Relaxed structures from a DFT study of these cases:
- an O vacancy with 2 N in place of 2 O beside it near the interface of amorphous Al2O3 on amorphous InGaZnO4
- an O vacancy near the interface of amorphous Al2O3 on amorphous InGaZnO4

They can include metastable forms and reference structures, such as a clean host or a free molecule. Learned potentials proposed many of the starting structures, and made any amorphous part.

A periodic cell (Al52Ga20In20N2O155Zn20, charge +1, net moment 1 μB), relaxed in r2SCAN:
269
Lattice="11 0 0 0 11 0 0 0 25.6374" pbc="T T T"
O 7.578 9.442 0.255
O 0.275 9.891 0.29
Ga 8.279 3.742 0.354
In 2.563 3.911 0.527
O 5.67 7.115 0.593
Zn 6.944 0.216 0.702
Zn 3.58 0.501 0.72
Ga 5.687 5.253 1.114
O 8.963 5.322 1.085
In 3.564 7.469 1.114
O 1.386 7.691 1.142
In 9.419 9.064 1.111
O 5.903 3.194 1.196
In 10.953 6.111 1.162
O 3.834 5.343 1.335
O 3.104 2.173 1.642
O 9.073 2.644 1.619
O 3.368 9.742 1.577
Zn 10.973 2.871 1.66
O 0.401 0.962 1.773
Zn 1.498 9.612 1.872
O 0.936 4.446 2.162
O 5.771 0.262 2.296
O 9.682 7.492 2.546
O 8.828 10.554 2.538
Ga 5.826 2.069 2.596
O 6.417 5.53 2.872
Zn 8.468 5.777 2.973
O 4.359 7.665 3.093
Ga 10.408 0.271 3.156
Ga 2.878 1.992 3.444
Zn 8.873 2.812 3.548
O 0.437 9.689 3.509
In 4.341 9.85 3.469
O 1.133 6.688 3.687
O 7.186 2.002 3.837
O 4.627 2.65 3.902
Zn 5.034 4.663 4.013
Ga 1.37 4.843 3.961
Ga 10.796 7.922 3.973
O 2.937 0.308 4.106
O 9.362 4.509 4.247
O 1.641 2.97 4.33
Zn 2.949 7.084 4.317
In 6.093 7.31 4.32
In 7.486 10.894 4.265
O 6.108 9.375 4.429
O 10.107 1.427 4.546
O 3.236 5.144 4.561
O 7.979 6.875 5.032
Zn 1.663 10.139 5.032
O 3.043 8.811 5.139
Ga 5.726 2.374 5.537
O 6.21 4.177 5.548
Zn 0.125 2.887 5.64
O 8.848 10.078 5.644
O 10.718 8.072 5.76
O 0.853 4.862 5.867
O 6.625 0.872 6.012
In 8.323 4.959 5.977
O 5.075 6.782 6.111
In 2.793 4.017 6.367
O 4.125 2.295 6.57
In 9.852 0.503 6.74
Zn 0.336 6.489 6.737
In 8.752 8.214 6.671
O 0.921 10.71 6.73
In 3.95 8.273 6.965
Zn 2.743 0.878 7.104
O 9.719 2.621 7.058
O 1.497 2.504 7.159
Zn 5.667 5.35 7.358
O 9.459 6.232 7.385
O 4.183 10.365 7.356
O 1.823 7.614 7.59
O 7.45 4.427 7.809
O 7.029 8.782 7.792
In 6.394 10.812 7.756
Ga 0.867 9.219 7.856
O 3.989 4.491 8.024
O 8.44 0.398 8.351
In 8.07 2.56 8.536
Ga 4.37 2.694 8.532
O 10.154 8.885 8.454
O 6.043 1.897 8.616
In 0.253 3.057 8.763
Zn 8.561 5.517 9.024
O 3.309 1.159 9.104
O 4.22 8.289 9.091
O 5.936 6.088 9.235
O 10.944 1.051 9.322
O 1.948 9.72 9.339
Ga 3.867 10.178 9.261
Zn 2.239 7.535 9.564
In 6.335 8.12 9.648
O 9.489 3.84 9.668
O 5.667 10.421 9.882
Zn 1.621 0.517 10.031
O 1.651 3.903 10.038
Ga 9.995 7.913 10.049
O 8.321 7.07 10.203
In 9.37 0.182 10.345
Ga 4.689 5.277 10.282
O 4.516 3.41 10.382
O 0.471 6.897 10.372
Zn 6.011 1.383 10.532
O 7.938 1.732 10.621
O 3.189 6.358 10.756
Ga 2.866 3.016 11.194
O 9.763 9.354 11.222
O 2.154 1.399 11.638
In 1.166 5.303 11.621
In 9.19 2.994 11.701
O 3.408 9.385 11.746
Ga 4.222 7.511 11.911
O 5.904 8.478 11.917
O 5.444 5.926 11.973
Zn 7.546 6.342 11.962
O 5.204 1.26 12.246
O 10.056 0.954 12.336
Zn 5.051 10.352 12.25
O 0.051 3.493 12.388
O 8.239 4.658 12.464
O 2.79 4.193 12.599
Ga 0.81 1.328 12.866
Ga 9.814 8.979 13.028
O 8.319 7.822 13.183
Ga 2.275 9.162 13.218
Zn 4.388 4.869 13.345
O 3.225 7.399 13.425
O 0.542 8.298 13.374
Ga 6.018 2.046 13.645
O 0.368 5.623 13.563
O 7.889 2.227 13.741
Ga 6.694 8.492 13.694
O 1.453 10.788 13.768
O 5.933 3.857 13.968
O 6.323 10.258 14.004
Al 7.775 4.129 14.078
Al 0.001 3.989 14.175
O 0.481 2.197 14.464
O 9.529 10.022 14.527
Al 0.624 6.978 14.574
In 9.409 1.145 14.796
O 9.365 3.855 15.015
O 7.468 5.676 14.982
O 3.043 9.277 15.048
O 5.693 7.689 15.105
O 4.134 5.719 15.249
Al 3.615 7.547 15.224
O 5.381 1.486 15.33
Al 1.838 10.482 15.498
O 1.974 6.767 15.646
O 10.207 7.262 15.576
Al 6.243 10.976 15.611
Al 5.831 5.711 15.739
O 3.091 3.35 15.75
O 0.807 4.276 15.857
Al 2.509 5.042 15.983
Al 9.823 8.995 15.96
Al 1.366 2.526 16.084
Al 8.667 6.475 16.061
O 7.865 0.393 16.218
O 2.165 0.981 16.279
Al 4.622 2.756 16.36
O 8.189 8.28 16.356
O 0.445 9.687 16.375
O 10.407 1.946 16.692
O 5.726 4.132 16.71
O 5.526 9.813 16.729
Al 6.452 8.264 16.783
Al 9.553 3.58 16.859
O 6.481 6.512 17.248
O 3.946 7.719 17.22
N 8.77 5.236 17.433
O 7.93 2.836 17.58
Al 7.901 1.12 17.828
Al 7.108 4.396 17.775
O 2.558 5.231 17.791
Al 4.185 9.357 17.775
O 2.75 10.229 17.754
O 4.337 1.913 17.88
O 1.589 2.61 18.022
Al 2.639 1.074 18.116
Al 1.027 9.626 18.084
Al 2.823 6.88 18.306
O 10.443 3.6 18.536
O 6.476 0.455 18.636
Al 10.873 1.808 18.613
O 6.714 8.504 18.64
Al 1.262 4.299 18.663
O 1.51 8 18.654
O 10.281 9.119 18.651
O 0.873 0.249 18.845
O 9.299 0.802 18.846
Al 7.411 6.882 18.841
Al 9.662 5.164 19.138
O 0.315 5.82 19.057
Al 5.134 1.456 19.433
O 9.04 6.91 19.435
Al 10.806 7.524 19.359
N 6.674 5.245 19.479
O 4.518 9.36 19.608
Al 6.378 9.947 19.706
Al 9.464 10.281 19.709
O 3.362 0.977 19.881
O 3.779 6.627 19.908
O 2.01 4.185 20.333
O 0.438 1.959 20.444
O 6.095 2.628 20.465
O 7.948 10.05 20.514
Al 0.911 0.243 20.743
Al 4.687 7.94 20.745
O 5.544 0.231 20.864
O 9.671 4.723 20.884
O 2.051 9.832 20.882
Al 3.723 10.583 20.942
Al 6.072 4.323 20.976
Al 3.021 5.45 21.048
O 0.085 7.565 21.098
O 10.396 10.41 21.145
O 6.24 8.435 21.39
Al 1.316 3.006 21.48
O 4.403 4.483 21.655
Al 0.035 5.812 21.783
Al 1.628 8.25 21.833
Al 6.628 1.497 21.869
O 1.85 6.29 22.045
O 3.545 8.274 22.042
Al 7.54 9.447 22.123
O 8.267 2.268 22.29
O 7.166 4.812 22.325
Al 8.886 4.194 22.394
O 0.955 0.518 22.563
O 2.66 2.461 22.559
O 0.405 4.014 22.588
O 3.838 10.953 22.769
Al 10.567 10.258 22.924
Al 4.133 3.304 22.985
O 9.034 9.035 23
O 6.898 10.944 22.96
O 5.62 2.357 23.11
O 9.76 5.93 23.06
O 0.768 8.909 23.328
Al 2.428 0.843 23.354
O 4.989 6.364 23.487
Al 6.553 5.732 23.738
Al 4.121 7.833 23.654
Al 9.262 7.435 23.787
Al 5.3 10.768 23.772
Al 8.77 1.758 23.925
O 9.991 0.505 24.246
O 9.331 3.545 24.202
O 7.552 7.141 24.19
O 5.341 9.053 24.238
Al 0.123 3.921 24.317
O 4.084 3.437 24.727
O 2.807 7.971 24.768
O 2.15 0.491 25.011
Al 5.741 2.608 25.044
O 6.685 4.568 25.096
Al 1.037 8.384 25.052
O 5.201 0.779 25.224
O 7.514 1.916 25.177
O 1.015 5.134 25.192
O 10.264 7.644 25.235
Al 6.558 8.201 25.228
O 0.589 2.554 25.334
Al 0.449 0.719 25.561

A periodic cell (Al52Ga20In20N2O155Zn20, charge +1, net moment 1 μB), relaxed in r2SCAN:
269
Lattice="11 0 0 0 11 0 0 0 25.6374" pbc="T T T"
O 7.54 9.419 0.239
Ga 8.274 3.745 0.326
O 0.245 9.867 0.259
In 2.534 3.908 0.516
O 5.634 7.109 0.599
Zn 6.973 0.208 0.744
Zn 3.527 0.506 0.722
Ga 5.655 5.245 1.096
O 8.925 5.331 1.081
In 3.528 7.461 1.126
In 9.386 9.043 1.065
O 5.836 3.192 1.19
In 10.918 6.098 1.167
O 1.348 7.68 1.155
O 3.803 5.334 1.34
O 9.074 2.663 1.604
Zn 10.978 2.865 1.637
O 3.319 9.761 1.605
O 0.369 0.945 1.733
O 3.053 2.172 1.66
Zn 1.444 9.611 1.86
O 0.913 4.452 2.171
O 5.795 0.26 2.374
O 8.746 10.595 2.424
O 9.627 7.512 2.543
Ga 5.781 2.092 2.6
O 6.375 5.538 2.86
Zn 8.421 5.801 2.962
Ga 10.325 0.276 3.079
O 4.286 7.666 3.104
Ga 2.823 2.016 3.463
Zn 8.85 2.871 3.517
O 0.364 9.713 3.494
In 4.246 9.855 3.507
O 1.053 6.703 3.716
O 7.162 2.075 3.816
O 4.578 2.671 3.906
Zn 4.976 4.683 3.987
Ga 1.324 4.863 3.978
Ga 10.724 7.955 3.976
In 7.346 10.908 4.137
O 2.876 0.343 4.153
O 9.357 4.554 4.244
Zn 2.872 7.099 4.323
In 6.023 7.307 4.306
O 1.589 3 4.352
O 10.086 1.457 4.461
O 6.004 9.369 4.476
O 3.193 5.167 4.574
O 7.919 6.884 5.003
Zn 1.569 10.18 5.042
O 2.939 8.834 5.133
Ga 5.697 2.432 5.524
O 6.176 4.232 5.527
O 8.758 10.058 5.453
Zn 0.126 2.962 5.679
O 10.647 8.133 5.772
O 6.554 0.889 5.931
O 0.849 4.924 5.915
In 8.303 4.981 5.969
O 5.018 6.831 6.12
In 2.786 4.089 6.425
In 9.749 0.559 6.451
O 4.127 2.363 6.606
In 8.655 8.242 6.586
O 0.804 10.772 6.728
Zn 0.288 6.556 6.753
In 3.879 8.327 6.946
O 9.701 2.647 6.99
Zn 2.726 0.96 7.117
O 1.488 2.545 7.187
O 4.114 10.433 7.309
Zn 5.663 5.415 7.354
O 9.402 6.318 7.386
O 1.739 7.718 7.614
In 6.342 10.848 7.672
O 7.43 4.452 7.791
O 7.029 8.837 7.784
Ga 0.808 9.328 7.905
O 4.015 4.551 8.049
O 8.435 0.433 8.116
In 8.096 2.574 8.494
O 6.084 1.912 8.627
Ga 4.418 2.746 8.563
O 10.114 9.075 8.637
In 0.268 3.077 8.823
Zn 8.523 5.55 9.027
O 3.324 1.212 9.145
O 4.196 8.369 9.057
O 5.959 6.16 9.227
Ga 3.867 10.266 9.222
O 1.946 9.805 9.352
O 10.942 1.168 9.603
O 9.447 3.831 9.614
Zn 2.265 7.644 9.571
In 6.32 8.188 9.655
O 5.693 10.444 9.79
In 9.364 10.92 9.945
O 1.763 3.919 9.977
Zn 1.639 0.54 10.16
O 8.343 7.109 10.223
Ga 10.012 7.933 10.164
Ga 4.723 5.325 10.286
O 4.584 3.458 10.378
O 0.519 6.959 10.383
Zn 6.124 1.305 10.542
O 8.081 1.502 10.569
O 3.23 6.441 10.738
Ga 2.927 3.009 11.179
O 9.848 9.427 11.312
In 1.3 5.373 11.563
O 2.208 1.42 11.737
In 9.231 2.843 11.663
O 3.395 9.419 11.834
Ga 4.255 7.573 11.929
O 5.903 8.573 11.89
O 5.485 5.996 11.958
Zn 7.581 6.309 11.966
O 0.026 3.684 12.125
O 5.239 1.329 12.227
O 8.216 4.56 12.337
Zn 4.99 10.429 12.394
O 2.879 4.244 12.519
O 10.146 1.155 12.837
Ga 0.98 1.295 13.089
O 8.336 7.838 13.14
Ga 9.835 9.001 13.117
Ga 2.287 9.116 13.309
Zn 4.374 4.997 13.357
O 3.281 7.346 13.453
O 0.555 8.27 13.462
O 0.669 5.596 13.644
Ga 5.958 2.178 13.66
Ga 6.723 8.526 13.66
O 7.812 2.281 13.796
Al 0.085 3.983 13.86
O 1.507 10.747 13.918
O 5.939 4 14.011
Al 7.88 4.138 14.012
O 6.335 10.293 13.992
O 1.041 2.6 14.371
O 9.519 9.969 14.644
Al 0.669 6.955 14.682
In 9.316 1.119 14.828
O 9.576 3.878 14.812
O 7.585 5.671 14.904
O 5.748 7.696 15.054
O 3.142 9.239 15.066
O 5.301 1.503 15.284
O 4.205 5.728 15.319
Al 3.722 7.527 15.258
Al 6.209 0.017 15.598
Al 5.942 5.548 15.648
Al 1.964 10.417 15.643
O 2.045 6.785 15.742
O 10.22 7.185 15.654
O 3.149 3.423 15.855
Al 1.518 2.558 16.104
Al 2.589 5.092 16.113
Al 9.879 8.934 16.058
O 7.78 0.527 16.248
Al 8.62 6.441 16.153
O 2.259 0.983 16.287
Al 4.66 2.743 16.417
O 0.819 4.309 16.354
O 8.228 8.287 16.425
O 0.531 9.597 16.413
O 10.48 1.952 16.514
Al 10.066 3.758 16.638
O 5.832 4.062 16.687
Al 6.464 8.236 16.738
O 5.552 9.8 16.685
O 6.659 6.467 17.139
N 8.819 4.985 17.317
O 4.067 7.702 17.269
O 2.798 10.165 17.697
Al 7.166 4.247 17.83
Al 4.283 9.349 17.822
Al 7.833 1.057 17.942
O 4.386 1.858 17.9
O 2.711 5.227 17.9
Al 2.689 1.026 18.139
O 1.642 2.522 18.065
Al 1.082 9.543 18.125
O 7.561 2.676 18.268
Al 2.934 6.881 18.363
O 10.479 3.483 18.526
Al 1.279 4.269 18.546
Al 10.902 1.736 18.603
O 6.61 8.433 18.644
O 10.304 9.02 18.614
O 6.427 0.266 18.684
O 9.359 0.662 18.74
O 1.569 7.935 18.714
O 0.916 0.173 18.849
Al 7.333 6.847 18.843
O 0.273 5.748 18.928
Al 9.646 5.018 19.072
O 9.004 6.795 19.285
Al 10.795 7.414 19.3
Al 5.185 1.397 19.448
N 6.622 5.234 19.473
O 4.49 9.315 19.669
Al 9.483 10.184 19.679
Al 6.364 9.84 19.793
O 3.401 0.905 19.883
O 3.824 6.59 19.97
O 1.96 4.174 20.305
O 0.427 1.882 20.451
O 7.978 9.964 20.514
O 5.992 2.584 20.564
Al 0.907 0.183 20.75
Al 4.682 7.901 20.811
O 5.564 0.169 20.935
O 9.654 4.685 20.854
O 2.047 9.786 20.893
Al 6.023 4.295 20.96
Al 2.991 5.404 21.042
O 0.042 7.486 21.047
Al 3.728 10.537 20.975
O 10.399 10.333 21.128
Al 1.291 2.982 21.439
O 6.243 8.438 21.406
O 4.367 4.455 21.684
Al 0.007 5.757 21.761
Al 1.594 8.193 21.808
Al 6.591 1.471 21.905
O 1.823 6.263 22.032
O 3.519 8.255 22.073
Al 7.55 9.446 22.151
O 8.235 2.248 22.296
O 7.133 4.783 22.308
Al 8.85 4.15 22.359
O 2.626 2.42 22.537
O 0.932 0.446 22.577
O 0.385 3.981 22.57
O 3.825 10.931 22.801
Al 10.555 10.209 22.917
Al 4.101 3.252 22.983
O 9.733 5.888 23.043
O 9.033 9.004 23.019
O 6.918 10.929 23.017
O 5.585 2.296 23.168
O 0.736 8.835 23.311
Al 2.402 0.813 23.35
O 4.979 6.365 23.488
Al 6.534 5.706 23.722
Al 4.093 7.82 23.676
Al 9.247 7.391 23.779
Al 5.293 10.761 23.804
Al 8.731 1.727 23.928
O 9.962 0.481 24.238
O 9.304 3.523 24.196
O 7.534 7.115 24.184
O 5.313 9.039 24.244
Al 0.095 3.907 24.296
O 4.041 3.409 24.727
O 2.781 7.951 24.793
O 2.122 0.477 25.009
Al 1.009 8.349 25.044
Al 5.704 2.575 25.062
O 6.662 4.558 25.096
O 7.492 1.906 25.201
O 0.976 5.121 25.189
O 10.241 7.604 25.231
Al 6.529 8.174 25.216
O 5.187 0.746 25.282
O 0.57 2.543 25.312
Al 0.414 0.704 25.527

A periodic cell (Al52Ga20In20N2O155Zn20, charge +1, net moment 1 μB), relaxed in r2SCAN:
269
Lattice="11 0 0 0 11 0 0 0 25.6374" pbc="T T T"
O 7.609 9.446 0.203
Ga 8.34 3.796 0.332
O 0.269 9.873 0.296
In 2.61 3.929 0.473
O 5.714 7.142 0.606
Zn 3.572 0.5 0.731
Zn 7.051 0.21 0.795
In 9.43 9.034 1.035
Ga 5.707 5.263 1.118
O 9.012 5.37 1.082
In 10.991 6.111 1.086
In 3.599 7.491 1.093
O 1.4 7.689 1.117
O 5.862 3.179 1.211
O 3.852 5.366 1.316
O 3.079 2.183 1.63
O 9.133 2.704 1.598
Zn 0.036 2.894 1.612
O 3.355 9.753 1.602
O 0.399 0.977 1.735
Zn 1.484 9.594 1.883
O 0.989 4.48 2.105
O 5.821 0.245 2.386
O 8.768 10.609 2.407
O 9.666 7.533 2.515
Ga 5.813 2.078 2.613
O 6.423 5.537 2.875
Zn 8.482 5.822 2.962
Ga 10.347 0.293 3.071
O 4.33 7.668 3.094
Ga 2.839 2.019 3.434
Zn 8.872 2.873 3.51
O 0.381 9.723 3.487
In 4.285 9.854 3.51
O 1.083 6.713 3.681
O 7.201 2.055 3.816
O 4.595 2.66 3.903
Ga 1.359 4.871 3.932
Zn 5.013 4.675 3.99
Ga 10.75 7.958 3.963
O 2.89 0.339 4.112
In 7.382 10.904 4.159
O 1.587 3.003 4.299
O 9.374 4.551 4.252
Zn 2.903 7.099 4.292
In 6.052 7.306 4.321
O 10.102 1.454 4.473
O 3.218 5.161 4.545
O 6.036 9.366 4.49
O 7.951 6.888 5.011
Zn 1.595 10.184 5.028
O 2.96 8.829 5.117
Ga 5.679 2.416 5.542
O 6.183 4.209 5.539
O 8.785 10.068 5.487
Zn 0.107 2.98 5.638
O 10.664 8.118 5.756
O 6.545 0.879 5.935
O 0.858 4.923 5.865
In 8.301 4.977 5.972
O 5.03 6.814 6.124
In 2.778 4.075 6.389
In 9.77 0.57 6.493
O 4.098 2.342 6.592
In 8.686 8.248 6.617
Zn 0.295 6.537 6.732
O 0.828 10.762 6.716
In 3.873 8.303 6.943
O 9.686 2.667 6.995
Zn 2.696 0.942 7.109
O 1.462 2.549 7.155
O 4.109 10.408 7.307
Zn 5.644 5.4 7.381
O 9.42 6.297 7.389
O 1.743 7.691 7.599
In 6.328 10.835 7.678
O 7.421 4.465 7.802
O 7.021 8.824 7.79
Ga 0.802 9.303 7.88
O 3.977 4.531 8.033
O 8.412 0.441 8.137
In 8.061 2.583 8.506
O 6.044 1.917 8.623
Ga 4.371 2.736 8.563
O 10.092 9.035 8.561
In 0.23 3.065 8.784
Zn 8.537 5.538 9.032
O 3.29 1.19 9.115
O 4.174 8.342 9.058
Ga 3.841 10.236 9.214
O 5.908 6.131 9.26
O 1.921 9.773 9.342
O 10.927 1.122 9.49
O 9.438 3.829 9.643
Zn 2.221 7.592 9.566
In 6.29 8.164 9.649
O 5.663 10.434 9.797
O 1.67 3.895 10.017
In 9.32 10.976 9.996
Zn 1.613 0.529 10.114
Ga 9.975 7.918 10.097
O 8.302 7.097 10.211
Ga 4.672 5.314 10.326
O 4.511 3.448 10.386
O 0.456 6.911 10.352
Zn 6.075 1.312 10.536
O 8.026 1.558 10.564
O 3.173 6.418 10.759
Ga 2.866 3.013 11.208
O 9.781 9.404 11.245
In 1.153 5.306 11.591
O 2.157 1.401 11.703
In 9.177 2.88 11.706
O 3.355 9.411 11.814
Ga 4.192 7.555 11.936
O 5.855 8.546 11.897
O 5.42 5.979 12.002
Zn 7.534 6.323 11.966
O 5.163 1.304 12.21
O 10.978 3.6 12.304
O 8.155 4.589 12.383
Zn 4.958 10.404 12.351
O 2.798 4.234 12.563
O 10.06 1.056 12.711
Ga 0.879 1.292 13.004
O 8.283 7.849 13.149
Ga 9.787 9.016 13.051
Ga 2.254 9.153 13.297
Zn 4.309 4.973 13.4
O 0.52 8.307 13.38
O 3.224 7.384 13.471
Ga 5.888 2.135 13.644
O 0.494 5.62 13.592
O 7.743 2.245 13.703
Ga 6.658 8.515 13.669
O 1.462 10.765 13.896
O 5.861 3.946 14.02
Al 7.761 4.112 14.034
O 6.247 10.274 14.008
Al 0.057 3.99 14.106
O 0.889 2.435 14.402
Al 0.622 6.992 14.587
O 9.498 10.019 14.556
In 9.298 1.177 14.753
O 9.403 3.751 14.893
O 7.511 5.648 14.968
O 5.699 7.692 15.095
O 3.057 9.254 15.113
O 5.288 1.516 15.322
Al 3.616 7.529 15.277
O 4.112 5.735 15.352
O 10.179 7.265 15.537
Al 6.181 0.015 15.607
Al 1.866 10.452 15.624
Al 5.851 5.658 15.721
O 1.944 6.795 15.702
O 3.061 3.438 15.893
Al 9.828 8.991 15.95
O 0.669 4.306 15.993
Al 1.411 2.54 16.117
Al 2.4 5.086 16.105
Al 8.641 6.503 16.08
O 7.81 0.441 16.186
O 2.223 0.982 16.331
Al 4.607 2.79 16.414
O 8.207 8.318 16.379
O 0.432 9.65 16.445
O 10.518 1.955 16.615
Al 9.799 3.701 16.746
O 5.768 4.119 16.74
O 5.515 9.818 16.737
Al 6.47 8.275 16.766
O 6.562 6.523 17.191
O 3.937 7.694 17.283
N 8.874 5.264 17.417
O 8.05 2.861 17.508
Al 7.918 1.169 17.797
Al 7.205 4.377 17.75
Al 4.191 9.342 17.793
O 2.713 10.155 17.783
O 4.36 1.898 17.911
O 2.36 5.285 17.924
O 1.634 2.586 18.075
Al 2.658 1.05 18.153
Al 0.988 9.562 18.161
Al 2.831 6.888 18.401
O 10.54 3.652 18.513
O 6.513 0.478 18.633
Al 10.899 1.813 18.561
O 6.729 8.499 18.635
O 1.398 7.864 18.707
O 9.332 0.821 18.789
Al 7.427 6.875 18.837
O 10.279 9.109 18.779
O 0.877 0.236 18.855
Al 1.286 4.199 18.871
Al 9.547 5.052 19.224
N 6.699 5.242 19.422
Al 5.166 1.46 19.46
O 9.051 6.869 19.498
Al 10.742 7.521 19.541
O 4.549 9.359 19.609
Al 6.414 9.965 19.676
Al 9.481 10.351 19.732
O 0.199 5.622 19.842
O 3.387 0.968 19.911
O 3.839 6.633 19.939
O 0.487 2.022 20.397
O 2.217 4.1 20.418
O 6.143 2.582 20.505
O 7.966 10.077 20.513
O 8.746 4.244 20.557
Al 0.945 0.302 20.729
Al 4.762 7.946 20.746
O 5.573 0.196 20.87
Al 6.314 4.294 20.945
O 2.079 9.883 20.884
Al 3.77 10.579 20.978
Al 3.188 5.413 21.099
O 0.179 7.722 21.232
O 10.409 10.523 21.164
O 6.313 8.386 21.397
Al 1.385 2.963 21.522
O 4.58 4.472 21.672
Al 0.275 5.914 21.709
Al 6.672 1.448 21.888
Al 1.729 8.366 21.875
O 3.627 8.366 22.037
O 2.011 6.319 22.061
Al 7.574 9.438 22.115
O 8.288 2.191 22.344
Al 8.842 4.132 22.307
O 0.304 4.031 22.438
O 0.998 0.653 22.534
O 7.139 4.746 22.474
O 2.707 2.533 22.657
O 9.737 5.926 22.707
O 3.868 10.984 22.799
Al 10.596 10.304 22.917
Al 4.253 3.304 22.98
O 9.092 9.031 22.955
O 6.927 10.9 22.976
O 5.648 2.236 23.165
O 0.876 9.058 23.349
Al 2.467 0.88 23.379
O 4.998 6.389 23.541
Al 9.301 7.383 23.637
Al 4.156 7.87 23.656
Al 6.552 5.73 23.792
Al 5.338 10.798 23.805
Al 8.789 1.754 23.968
O 9.352 3.57 24.191
Al 0.147 3.889 24.226
O 7.606 7.131 24.161
O 10.024 0.503 24.256
O 5.364 9.071 24.25
O 4.173 3.459 24.728
O 2.83 7.989 24.757
O 2.159 0.458 25.015
Al 1.066 8.408 25.028
Al 5.763 2.549 25.095
O 1.04 5.111 25.092
O 10.335 7.585 25.086
O 7.547 1.914 25.227
O 6.736 4.614 25.186
Al 6.596 8.197 25.197
O 5.234 0.746 25.305
O 0.622 2.543 25.264
Al 0.462 0.711 25.544
